Relaxed structures from a DFT study of TaN (P-6m2); WC-type structure, in tension along [10-10]

They can include metastable forms, forms that only their symmetry keeps from distorting, and reference structures, such as a clean host or a free molecule. Many lattices were held, and may come from another functional.

The crystal (TaN), relaxed in r2SCAN with its tensile strain held at 1% and its other strains free:
{"group": "Amm2", "cell": {"a": 2.881, "b": 2.928, "c": 5.136}, "sites": [["N", "2b", 0.5, 0, 0.3332], ["Ta", "2a", 0, 0, 0.0001]]}

The crystal (TaN), relaxed in r2SCAN with its tensile strain held at 2.5% and its other strains free:
{"group": "Amm2", "cell": {"a": 2.876, "b": 2.917, "c": 5.212}, "sites": [["N", "2b", 0.5, 0, 0.3331], ["Ta", "2a", 0, 0, 0.0002]]}

The crystal (TaN), relaxed in r2SCAN with its tensile strain held at 5% and its other strains free:
{"group": "Amm2", "cell": {"a": 2.867, "b": 2.903, "c": 5.339}, "sites": [["N", "2b", 0.5, 0, 0.3332], ["Ta", "2a", 0, 0, 0.0001]]}

The crystal (TaN), relaxed in r2SCAN with its tensile strain held at 7.5% and its other strains free:
{"group": "Amm2", "cell": {"a": 2.86, "b": 2.891, "c": 5.466}, "sites": [["N", "2b", 0.5, 0, 0.3336], ["Ta", "2a", 0, 0, 0.9998]]}

The crystal (TaN), relaxed in r2SCAN with its tensile strain held at 10% and its other strains free:
{"group": "Amm2", "cell": {"a": 2.853, "b": 2.881, "c": 5.594}, "sites": [["N", "2b", 0.5, 0, 0.3342], ["Ta", "2a", 0, 0, 0.9991]]}

The crystal (TaN), relaxed in r2SCAN with its tensile strain held at 12.5% and its other strains free:
{"group": "Amm2", "cell": {"a": 2.848, "b": 2.871, "c": 5.721}, "sites": [["N", "2b", 0.5, 0, 0.3352], ["Ta", "2a", 0, 0, 0.9981]]}

The crystal (TaN), relaxed in r2SCAN with its tensile strain held at 15% and its other strains free:
{"group": "Amm2", "cell": {"a": 2.845, "b": 2.864, "c": 5.848}, "sites": [["N", "2b", 0.5, 0, 0.3368], ["Ta", "2a", 0, 0, 0.9965]]}

The crystal (TaN), relaxed in r2SCAN with its tensile strain held at 17.5% and its other strains free:
{"group": "Amm2", "cell": {"a": 2.845, "b": 2.856, "c": 5.975}, "sites": [["N", "2b", 0.5, 0, 0.3391], ["Ta", "2a", 0, 0, 0.9942]]}

The crystal (TaN), relaxed in r2SCAN with its tensile strain held at 22.5% and its other strains free:
{"group": "Amm2", "cell": {"a": 2.858, "b": 2.843, "c": 6.229}, "sites": [["N", "2b", 0.5, 0, 0.3465], ["Ta", "2a", 0, 0, 0.9869]]}

The crystal (TaN), relaxed in r2SCAN with its tensile strain held at 20% and its other strains free:
{"group": "Amm2", "cell": {"a": 2.852, "b": 2.85, "c": 6.102}, "sites": [["N", "2b", 0.5, 0, 0.6571], ["Ta", "2a", 0, 0, 0.0095]]}

The crystal (TaN), relaxed in PBEsol with its tensile strain held at 1% and its other strains free:
{"group": "Amm2", "cell": {"a": 2.868, "b": 2.917, "c": 5.117}, "sites": [["N", "2b", 0.5, 0, 0.3332], ["Ta", "2a", 0, 0, 0.0002]]}

The crystal (TaN), relaxed in PBEsol with its tensile strain held at 2.5% and its other strains free:
{"group": "Amm2", "cell": {"a": 2.862, "b": 2.906, "c": 5.193}, "sites": [["N", "2b", 0.5, 0, 0.333], ["Ta", "2a", 0, 0, 0.0004]]}

The crystal (TaN), relaxed in PBEsol with its tensile strain held at 5% and its other strains free:
{"group": "Amm2", "cell": {"a": 2.853, "b": 2.891, "c": 5.32}, "sites": [["N", "2b", 0.5, 0, 0.3328], ["Ta", "2a", 0, 0, 0.0005]]}

The crystal (TaN), relaxed in PBEsol with its tensile strain held at 7.5% and its other strains free:
{"group": "Amm2", "cell": {"a": 2.844, "b": 2.881, "c": 5.446}, "sites": [["N", "2b", 0.5, 0, 0.3329], ["Ta", "2a", 0, 0, 0.0004]]}

The crystal (TaN), relaxed in PBEsol with its tensile strain held at 10% and its other strains free:
{"group": "Amm2", "cell": {"a": 2.836, "b": 2.868, "c": 5.573}, "sites": [["N", "2b", 0.5, 0, 0.3332], ["Ta", "2a", 0, 0, 0.0001]]}

The crystal (TaN), relaxed in PBEsol with its tensile strain held at 12.5% and its other strains free:
{"group": "Amm2", "cell": {"a": 2.829, "b": 2.861, "c": 5.7}, "sites": [["N", "2b", 0.5, 0, 0.3341], ["Ta", "2a", 0, 0, 0.9992]]}

The crystal (TaN), relaxed in PBEsol with its tensile strain held at 15% and its other strains free:
{"group": "Amm2", "cell": {"a": 2.825, "b": 2.851, "c": 5.826}, "sites": [["N", "2b", 0.5, 0, 0.3354], ["Ta", "2a", 0, 0, 0.9979]]}

The crystal (TaN), relaxed in PBEsol with its tensile strain held at 17.5% and its other strains free:
{"group": "Amm2", "cell": {"a": 2.821, "b": 2.844, "c": 5.953}, "sites": [["N", "2b", 0.5, 0, 0.3373], ["Ta", "2a", 0, 0, 0.9961]]}

The crystal (TaN), relaxed in PBEsol with its tensile strain held at 22.5% and its other strains free:
{"group": "Amm2", "cell": {"a": 2.823, "b": 2.831, "c": 6.206}, "sites": [["N", "2b", 0.5, 0, 0.3432], ["Ta", "2a", 0, 0, 0.9902]]}

The crystal (TaN), relaxed in PBEsol with its tensile strain held at 25% and its other strains free:
{"group": "Amm2", "cell": {"a": 2.844, "b": 2.825, "c": 6.333}, "sites": [["N", "2b", 0.5, 0, 0.6484], ["Ta", "2a", 0, 0, 0.0183]]}

The crystal (TaN), relaxed in PBEsol with its tensile strain held at 20% and its other strains free:
{"group": "Amm2", "cell": {"a": 2.822, "b": 2.837, "c": 6.08}, "sites": [["N", "2b", 0.5, 0, 0.3402], ["Ta", "2a", 0, 0, 0.9931]]}

The crystal (TaN), relaxed in RPBE with its tensile strain held at 1% and its other strains free:
{"group": "Amm2", "cell": {"a": 2.909, "b": 2.956, "c": 5.185}, "sites": [["N", "2b", 0.5, 0, 0.3332], ["Ta", "2a", 0, 0, 0.0001]]}

The crystal (TaN), relaxed in RPBE with its tensile strain held at 2.5% and its other strains free:
{"group": "Amm2", "cell": {"a": 2.904, "b": 2.945, "c": 5.262}, "sites": [["N", "2b", 0.5, 0, 0.3332], ["Ta", "2a", 0, 0, 0.0002]]}

The crystal (TaN), relaxed in RPBE with its tensile strain held at 5% and its other strains free:
{"group": "Amm2", "cell": {"a": 2.896, "b": 2.931, "c": 5.39}, "sites": [["N", "2b", 0.5, 0, 0.3333], ["Ta", "2a", 0, 0, 0]]}

The crystal (TaN), relaxed in RPBE with its tensile strain held at 7.5% and its other strains free:
{"group": "Amm2", "cell": {"a": 2.888, "b": 2.918, "c": 5.519}, "sites": [["N", "2b", 0.5, 0, 0.3337], ["Ta", "2a", 0, 0, 0.9996]]}

The crystal (TaN), relaxed in RPBE with its tensile strain held at 10% and its other strains free:
{"group": "Amm2", "cell": {"a": 2.882, "b": 2.908, "c": 5.647}, "sites": [["N", "2b", 0.5, 0, 0.3344], ["Ta", "2a", 0, 0, 0.9989]]}

The crystal (TaN), relaxed in RPBE with its tensile strain held at 12.5% and its other strains free:
{"group": "Amm2", "cell": {"a": 2.876, "b": 2.9, "c": 5.775}, "sites": [["N", "2b", 0.5, 0, 0.3356], ["Ta", "2a", 0, 0, 0.9978]]}

The crystal (TaN), relaxed in RPBE with its tensile strain held at 15% and its other strains free:
{"group": "Amm2", "cell": {"a": 2.874, "b": 2.892, "c": 5.904}, "sites": [["N", "2b", 0.5, 0, 0.3374], ["Ta", "2a", 0, 0, 0.9959]]}

The crystal (TaN), relaxed in RPBE with its tensile strain held at 17.5% and its other strains free:
{"group": "Amm2", "cell": {"a": 2.875, "b": 2.884, "c": 6.032}, "sites": [["N", "2b", 0.5, 0, 0.34], ["Ta", "2a", 0, 0, 0.9934]]}

The crystal (TaN), relaxed in RPBE with its tensile strain held at 22.5% and its other strains free:
{"group": "Amm2", "cell": {"a": 2.895, "b": 2.87, "c": 6.289}, "sites": [["N", "2b", 0.5, 0, 0.6503], ["Ta", "2a", 0, 0, 0.0164]]}

The crystal (TaN), relaxed in RPBE with its tensile strain held at 21.25% and its other strains free:
{"group": "Amm2", "cell": {"a": 2.884, "b": 2.874, "c": 6.225}, "sites": [["N", "2b", 0.5, 0, 0.6544], ["Ta", "2a", 0, 0, 0.0123]]}

The crystal (TaN), relaxed in RPBE with its tensile strain held at 18.85% and its other strains free:
{"group": "Amm2", "cell": {"a": 2.879, "b": 2.881, "c": 6.101}, "sites": [["N", "2b", 0.5, 0, 0.3421], ["Ta", "2a", 0, 0, 0.9912]]}

The crystal (TaN), relaxed in RPBE with its tensile strain held at 20% and its other strains free:
{"group": "Amm2", "cell": {"a": 2.882, "b": 2.878, "c": 6.16}, "sites": [["N", "2b", 0.5, 0, 0.3439], ["Ta", "2a", 0, 0, 0.9894]]}
